Relaxed crystal structures

Zn17RhW18N36 (C2/m), relaxed in r2SCAN:
{"group": "C2/m", "cell": {"a": 15.115, "b": 8.695, "c": 10.82, "beta": 91.07}, "sites": [["Zn", "2a", 0, 0, 0], ["Zn", "4g", 0, 0.334, 0], ["Zn", "4h", 0, 0.3326, 0.5], ["Zn", "4i", 0.3332, 0, 0.5], ["Zn", "4i", 0.3333, 0, 0.9995], ["Zn", "8j", 0.1664, 0.1648, 0.4984], ["Zn", "8j", 0.1668, 0.1671, 0.9995], ["Rh", "2c", 0, 0, 0.5], ["W", "4i", 0.1076, 0, 0.7521], ["W", "4i", 0.2265, 0, 0.2474], ["W", "4i", 0.4412, 0, 0.7496], ["W", "8j", 0.0596, 0.1667, 0.2471], ["W", "8j", 0.1077, 0.3333, 0.75], ["W", "8j", 0.2256, 0.3335, 0.2501], ["N", "4i", 0.114, 0, 0.1265], ["N", "4i", 0.1188, 0, 0.3632], ["N", "4i", 0.2165, 0, 0.6293], ["N", "4i", 0.2207, 0, 0.8703], ["N", "4i", 0.4462, 0, 0.13], ["N", "4i", 0.4491, 0, 0.3703], ["N", "8j", 0.0486, 0.1646, 0.6336], ["N", "8j", 0.0537, 0.1675, 0.8717], ["N", "8j", 0.1132, 0.3345, 0.1294], ["N", "8j", 0.1156, 0.332, 0.3704], ["N", "8j", 0.2172, 0.3335, 0.6305], ["N", "8j", 0.2196, 0.3324, 0.871]]}

Zn17RhW18N36 (C2/m), relaxed in r2SCANh:
{"group": "C2/m", "cell": {"a": 15.078, "b": 8.675, "c": 10.787, "beta": 91.03}, "sites": [["Zn", "2a", 0, 0, 0], ["Zn", "4g", 0, 0.3339, 0], ["Zn", "4h", 0, 0.3328, 0.5], ["Zn", "4i", 0.3332, 0, 0.5], ["Zn", "4i", 0.3334, 0, 0.9995], ["Zn", "8j", 0.1665, 0.165, 0.4984], ["Zn", "8j", 0.1668, 0.1671, 0.9995], ["Rh", "2c", 0, 0, 0.5], ["W", "4i", 0.1078, 0, 0.752], ["W", "4i", 0.2264, 0, 0.2474], ["W", "4i", 0.4414, 0, 0.7496], ["W", "8j", 0.0594, 0.1666, 0.2472], ["W", "8j", 0.1078, 0.3332, 0.7499], ["W", "8j", 0.2254, 0.3335, 0.2501], ["N", "4i", 0.1138, 0, 0.1266], ["N", "4i", 0.1187, 0, 0.3632], ["N", "4i", 0.2168, 0, 0.6295], ["N", "4i", 0.2209, 0, 0.8702], ["N", "4i", 0.4461, 0, 0.1301], ["N", "4i", 0.4488, 0, 0.3702], ["N", "8j", 0.049, 0.1643, 0.6334], ["N", "8j", 0.0538, 0.1674, 0.8715], ["N", "8j", 0.1131, 0.3345, 0.1295], ["N", "8j", 0.1153, 0.3321, 0.3703], ["N", "8j", 0.2175, 0.3335, 0.6305], ["N", "8j", 0.2197, 0.3324, 0.8709]]}

Zn17W18TcN36 (Cm), relaxed in r2SCAN:
{"group": "Cm", "cell": {"a": 15.076, "b": 8.705, "c": 10.832, "beta": 90.5}, "sites": [["Zn", "2a", 0, 0, 0], ["Zn", "2a", 0.0011, 0, 0.5003], ["Zn", "2a", 0.3335, 0, 0.9998], ["Zn", "2a", 0.3357, 0, 0.4993], ["Zn", "2a", 0.6665, 0, 0.9999], ["Zn", "4b", 0.0038, 0.3351, 0.5005], ["Zn", "4b", 0.1667, 0.1658, 0.9999], ["Zn", "4b", 0.1685, 0.1652, 0.4992], ["Zn", "4b", 0.3339, 0.3328, 0.9995], ["Zn", "4b", 0.3356, 0.3336, 0.4987], ["Zn", "4b", 0.4999, 0.1667, 0.0004], ["W", "2a", 0.1096, 0, 0.7499], ["W", "2a", 0.2237, 0, 0.2496], ["W", "2a", 0.443, 0, 0.75], ["W", "2a", 0.5574, 0, 0.25], ["W", "2a", 0.7763, 0, 0.753], ["W", "2a", 0.8907, 0, 0.2485], ["W", "4b", 0.0573, 0.1667, 0.2502], ["W", "4b", 0.1093, 0.3328, 0.7531], ["W", "4b", 0.2242, 0.3327, 0.245], ["W", "4b", 0.2765, 0.1667, 0.7503], ["W", "4b", 0.3904, 0.1665, 0.2502], ["W", "4b", 0.443, 0.3335, 0.7499], ["Tc", "2a", 0.6815, 0, 0.5013], ["N", "2a", 0.1115, 0, 0.1298], ["N", "2a", 0.1132, 0, 0.3702], ["N", "2a", 0.2203, 0, 0.6298], ["N", "2a", 0.2215, 0, 0.87], ["N", "2a", 0.4454, 0, 0.1307], ["N", "2a", 0.447, 0, 0.3708], ["N", "2a", 0.5539, 0, 0.872], ["N", "2a", 0.5546, 0, 0.6311], ["N", "2a", 0.7781, 0, 0.3575], ["N", "2a", 0.7796, 0, 0.1248], ["N", "2a", 0.8863, 0, 0.6305], ["N", "2a", 0.8886, 0, 0.8707], ["N", "4b", 0.0543, 0.1656, 0.8707], ["N", "4b", 0.0539, 0.1673, 0.6298], ["N", "4b", 0.1111, 0.3329, 0.1286], ["N", "4b", 0.1154, 0.3343, 0.3691], ["N", "4b", 0.2176, 0.3338, 0.6367], ["N", "4b", 0.2215, 0.3321, 0.8728], ["N", "4b", 0.2791, 0.1649, 0.1283], ["N", "4b", 0.2796, 0.1683, 0.3697], ["N", "4b", 0.3865, 0.1672, 0.6296], ["N", "4b", 0.3881, 0.1664, 0.87], ["N", "4b", 0.4459, 0.3327, 0.1299], ["N", "4b", 0.4463, 0.3337, 0.3704]]}

Zn17W18MoN36 (P-3m1), relaxed in r2SCAN:
{"group": "P-3m1", "cell": {"a": 8.706, "c": 10.845}, "sites": [["Zn", "1a", 0, 0, 0], ["Zn", "2d", "1/3", "2/3", 0.0001], ["Zn", "2d", "1/3", "2/3", 0.5006], ["Zn", "6g", 0.3338, 0, 0], ["Zn", "6h", 0.3378, 0, 0.5], ["W", "6i", 0.1115, 0.8885, 0.7518], ["W", "6i", 0.2223, 0.7777, 0.2501], ["W", "6i", 0.4443, 0.5557, 0.75], ["Mo", "1b", 0, 0, 0.5], ["N", "6i", 0.1106, 0.8894, 0.3683], ["N", "6i", 0.1115, 0.8885, 0.1286], ["N", "6i", 0.2216, 0.7784, 0.6295], ["N", "6i", 0.2225, 0.7775, 0.8705], ["N", "6i", 0.4443, 0.5557, 0.1301], ["N", "6i", 0.4443, 0.5557, 0.3702]]}

Zn18IrW17N36 (P1), relaxed in r2SCAN:
{"group": "P1", "cell": {"a": 8.716, "b": 8.749, "c": 10.785, "alpha": 90.22, "beta": 90.14, "gamma": 59.93}, "sites": [["Zn", "1a", 0, 0, 0], ["Zn", "1a", -0.0085, 0.0062, 0.4909], ["Zn", "1a", 0.0025, 0.3359, -0.0059], ["Zn", "1a", 0.0019, 0.3311, 0.4954], ["Zn", "1a", 0.0016, 0.6681, -0.0015], ["Zn", "1a", -0.0004, 0.6673, 0.4986], ["Zn", "1a", 0.3349, 0.0012, -0.0051], ["Zn", "1a", 0.3296, -0.0008, 0.4998], ["Zn", "1a", 0.3351, 0.3348, -0.0011], ["Zn", "1a", 0.3363, 0.3312, 0.4981], ["Zn", "1a", 0.3344, 0.6675, -0.002], ["Zn", "1a", 0.3339, 0.6643, 0.4995], ["Zn", "1a", 0.6685, 0.0025, -0.0012], ["Zn", "1a", 0.6624, -0.006, 0.5056], ["Zn", "1a", 0.6667, 0.334, -0.0025], ["Zn", "1a", 0.6754, 0.321, 0.4921], ["Zn", "1a", 0.6648, 0.6735, -0.0078], ["Zn", "1a", 0.6662, 0.6648, 0.5005], ["Ir", "1a", 0.8982, 0.2501, 0.2307], ["W", "1a", 0.1114, 0.1118, 0.748], ["W", "1a", 0.8867, 0.5599, 0.2446], ["W", "1a", 0.1118, 0.4453, 0.7479], ["W", "1a", 0.8887, 0.8871, 0.253], ["W", "1a", 0.112, 0.7786, 0.7488], ["W", "1a", 0.2247, 0.2183, 0.2466], ["W", "1a", 0.4447, 0.1127, 0.7489], ["W", "1a", 0.2254, 0.5523, 0.2479], ["W", "1a", 0.4451, 0.4455, 0.7485], ["W", "1a", 0.2246, 0.8853, 0.249], ["W", "1a", 0.4445, 0.7786, 0.7474], ["W", "1a", 0.5616, 0.2149, 0.2521], ["W", "1a", 0.7785, 0.112, 0.7485], ["W", "1a", 0.5568, 0.5581, 0.2472], ["W", "1a", 0.778, 0.4455, 0.7478], ["W", "1a", 0.5557, 0.8884, 0.2482], ["W", "1a", 0.7792, 0.7785, 0.7487], ["N", "1a", 0.8892, 0.2233, 0.6283], ["N", "1a", 0.1161, 0.105, 0.3692], ["N", "1a", 0.1228, 0.1017, 0.123], ["N", "1a", 0.8894, 0.2239, 0.8695], ["N", "1a", 0.8894, 0.556, 0.6274], ["N", "1a", 0.112, 0.4423, 0.3666], ["N", "1a", 0.1136, 0.4423, 0.126], ["N", "1a", 0.8902, 0.5572, 0.868], ["N", "1a", 0.8924, 0.8872, 0.6303], ["N", "1a", 0.1149, 0.7728, 0.3692], ["N", "1a", 0.1121, 0.7759, 0.1299], ["N", "1a", 0.8897, 0.8906, 0.8697], ["N", "1a", 0.2227, 0.2228, 0.6279], ["N", "1a", 0.4384, 0.1119, 0.3664], ["N", "1a", 0.4473, 0.1099, 0.1291], ["N", "1a", 0.223, 0.2238, 0.8684], ["N", "1a", 0.2228, 0.5554, 0.628], ["N", "1a", 0.4497, 0.4412, 0.368], ["N", "1a", 0.4506, 0.439, 0.1299], ["N", "1a", 0.2232, 0.5566, 0.8693], ["N", "1a", 0.2218, 0.8891, 0.6278], ["N", "1a", 0.4459, 0.7765, 0.3677], ["N", "1a", 0.4428, 0.7772, 0.1285], ["N", "1a", 0.2233, 0.8898, 0.8683], ["N", "1a", 0.5538, 0.2252, 0.6303], ["N", "1a", 0.7622, 0.0911, 0.3866], ["N", "1a", 0.7792, 0.1086, 0.1343], ["N", "1a", 0.5564, 0.2234, 0.8697], ["N", "1a", 0.5562, 0.5555, 0.627], ["N", "1a", 0.7765, 0.4499, 0.3642], ["N", "1a", 0.7653, 0.4648, 0.118], ["N", "1a", 0.555, 0.5578, 0.8676], ["N", "1a", 0.5559, 0.8901, 0.6277], ["N", "1a", 0.7797, 0.7697, 0.3672], ["N", "1a", 0.7785, 0.7811, 0.1278], ["N", "1a", 0.5558, 0.8906, 0.8688]]}

Zn18NbW17N36 (P-6m2), relaxed in r2SCAN:
{"group": "P-6m2", "cell": {"a": 8.736, "c": 10.742}, "sites": [["Zn", "6n", 0.1104, 0.8896, 0.2473], ["Zn", "6n", 0.4446, 0.5554, 0.2496], ["Zn", "6n", 0.7781, 0.2219, 0.2492], ["Nb", "1a", 0, 0, 0], ["W", "1c", "1/3", "2/3", 0], ["W", "1e", "2/3", "1/3", 0], ["W", "3k", 0.2222, 0.7778, 0.5], ["W", "3k", 0.5555, 0.4445, 0.5], ["W", "3k", 0.8889, 0.1111, 0.5], ["W", "6l", 0.3343, 0.0003, 0], ["N", "2g", 0, 0, 0.3799], ["N", "2h", "1/3", "2/3", 0.3798], ["N", "2i", "2/3", "1/3", 0.3797], ["N", "6n", 0.2225, 0.7775, 0.1202], ["N", "6n", 0.5555, 0.4445, 0.1201], ["N", "6n", 0.8859, 0.1141, 0.1221], ["N", "12o", 0.0004, 0.3335, 0.38]]}

Zn18TaW17N36 (P-6m2), relaxed in r2SCAN:
{"group": "P-6m2", "cell": {"a": 8.734, "c": 10.745}, "sites": [["Zn", "6n", 0.1106, 0.8894, 0.2478], ["Zn", "6n", 0.4446, 0.5554, 0.2497], ["Zn", "6n", 0.7782, 0.2218, 0.2489], ["Ta", "1a", 0, 0, 0], ["W", "1c", "1/3", "2/3", 0], ["W", "1e", "2/3", "1/3", 0], ["W", "3k", 0.2222, 0.7778, 0.5], ["W", "3k", 0.5556, 0.4444, 0.5], ["W", "3k", 0.8889, 0.1111, 0.5], ["W", "6l", 0.0002, 0.3344, 0], ["N", "2g", 0, 0, 0.3799], ["N", "2h", "1/3", "2/3", 0.3798], ["N", "2i", "2/3", "1/3", 0.3797], ["N", "6n", 0.2226, 0.7774, 0.1203], ["N", "6n", 0.5555, 0.4445, 0.1202], ["N", "6n", 0.8869, 0.1131, 0.1218], ["N", "12o", 0.0003, 0.3335, 0.38]]}
